Relaxed structures: I4/mmm Ba3In2O6(001) on Pm-3m BaSnO3(100)

1 cell of Ba3In2O6(001) on 1 of BaSnO3(100), with [100] along [010]; the film is strained by −1.7% and −1.7% in the plane and +1.4% along its normal. The learned potential PET-MAD placed the film on the substrate, for up to three pairs of terminations. DFT then relaxed up to 6 Å on each side of the interface, with the rest of the substrate held and the rest of the film rigid, and the same atoms of each slab alone.

The interface (14 Ba, 6 In, 33 O and 5 Sn atoms), relaxed in r2SCAN+rVV10:
58
Lattice="4.1233 0 0 0 4.1233 0 0 0 64" pbc="T T F"
O 2.059 2.06 6.505
Ba 0.001 4.122 6.629
Sn 2.061 2.059 8.543
O 0 2.06 8.565
O 2.062 4.122 8.565
O 2.061 2.062 10.614
Ba 4.121 4.12 10.643
O 2.062 0 12.678
O 0 2.062 12.678
Sn 2.062 2.062 12.678
Ba 0 0 14.739
O 2.062 2.062 14.739
O 2.062 0 16.801
O 0 2.062 16.801
Sn 2.062 2.062 16.801
Ba 0 0 18.862
O 2.062 2.062 18.862
O 2.063 0.001 20.922
O 0.001 2.063 20.922
Sn 2.062 2.063 20.919
Ba 0 0.002 22.986
O 2.063 2.064 22.977
Sn 2.063 2.064 25.032
O 2.064 0.003 25.054
O 0.001 2.064 25.054
Ba 0.001 0.004 27.148
O 2.064 2.065 27.068
In 2.064 2.067 29.146
O 2.065 0.006 29.502
O 0.002 2.068 29.504
Ba 0.002 0.006 31.316
O 2.066 0.008 33.139
O 0.001 2.07 33.141
In 2.062 2.07 33.558
Ba 0.001 0.008 35.322
O 2.062 2.07 35.653
O 0.001 0.007 37.895
Ba 2.063 2.069 38.227
In 0.001 0.007 39.99
O 2.063 0.01 40.409
O 0.003 2.069 40.409
Ba 2.064 2.07 42.235
O 2.062 0.008 44.061
O 0.004 2.07 44.059
In 0.001 0.008 44.479
Ba 2.063 2.069 46.242
O 0.001 0.008 46.574
O 2.063 2.069 48.816
Ba 0.002 0.008 49.148
In 2.063 2.069 50.91
O 2.065 0.007 51.33
O 0.001 2.071 51.329
Ba 0.002 0.007 53.16
O 2.062 0.009 54.988
O 0.002 2.069 54.986
In 2.064 2.071 55.409
Ba 0.004 0.006 57.172
O 2.061 2.074 57.479

The strained slab of I4/mmm Ba3In2O6(001) alone (9 Ba, 6 In and 18 O atoms), relaxed in r2SCAN+rVV10:
33
Lattice="4.1233 0 0 0 4.1233 0 0 0 44.8" pbc="T T F"
O 2.063 2.075 7.156
Ba 0.004 0.012 7.462
In 2.065 2.075 9.226
O 2.066 0.012 9.649
O 0.003 2.073 9.647
Ba 0.003 0.012 11.475
O 2.066 0.012 13.304
O 0.001 2.074 13.306
In 2.063 2.073 13.724
Ba 0.002 0.011 15.487
O 2.063 2.073 15.819
O 0.002 0.011 18.061
Ba 2.064 2.073 18.393
In 0.002 0.011 20.156
O 2.063 0.013 20.574
O 0.004 2.073 20.575
Ba 2.065 2.074 22.4
O 2.063 0.012 24.227
O 0.005 2.073 24.225
In 0.002 0.012 24.644
Ba 2.064 2.073 26.407
O 0.001 0.011 26.739
O 2.063 2.073 28.981
Ba 0.002 0.011 29.313
In 2.063 2.073 31.076
O 2.065 0.011 31.495
O 0.002 2.075 31.495
Ba 0.002 0.011 33.326
O 2.063 0.013 35.154
O 0.003 2.073 35.151
In 2.065 2.075 35.575
Ba 0.005 0.009 37.337
O 2.061 2.078 37.644

The interface (14 Ba, 6 In, 33 O and 5 Sn atoms), relaxed in r2SCAN+rVV10:
58
Lattice="4.1233 0 0 0 4.1233 0 0 0 64.8" pbc="T T F"
Sn 2.06 2.06 6.714
O 4.122 2.059 6.695
O 2.064 4.122 6.695
O 2.062 2.061 8.74
Ba 4.122 4.12 8.686
O 0.001 2.061 10.796
Sn 2.062 2.06 10.802
O 2.064 4.122 10.797
Ba 0 0 12.857
O 2.062 2.062 12.857
O 2.062 0 14.918
O 0 2.062 14.918
Sn 2.062 2.062 14.918
Ba 0 0 16.98
O 2.062 2.062 16.98
O 2.062 0 19.041
O 0 2.062 19.041
Sn 2.062 2.062 19.041
Ba 4.122 0 21.08
O 2.062 2.062 21.1
O 2.062 0 23.137
O 0 2.062 23.137
Sn 2.061 2.062 23.175
Ba 4.122 4.123 25.061
O 2.062 2.062 25.246
O 4.119 4.116 27.631
Ba 2.063 2.062 27.904
In 4.122 4.12 29.71
O 4.121 2.058 30.114
O 2.06 4.119 30.113
Ba 2.06 2.057 31.935
O 4.122 2.057 33.755
O 2.057 4.119 33.758
In 4.119 4.119 34.175
Ba 2.058 2.057 35.938
O 4.119 4.119 36.27
O 2.058 2.057 38.512
Ba 4.12 4.118 38.844
In 2.058 2.056 40.607
O 4.119 2.059 41.026
O 2.059 4.118 41.026
Ba 4.12 4.119 42.851
O 4.119 2.058 44.678
O 2.061 4.119 44.676
In 2.057 2.057 45.095
Ba 4.12 4.119 46.858
O 2.057 2.057 47.19
O 4.119 4.118 49.432
Ba 2.058 2.057 49.764
In 4.119 4.118 51.527
O 4.121 2.056 51.946
O 2.058 4.12 51.946
Ba 2.058 2.056 53.777
O 4.119 2.058 55.605
O 2.058 4.118 55.602
In 4.121 4.12 56.026
Ba 2.061 2.055 57.788
O 4.117 0 58.095
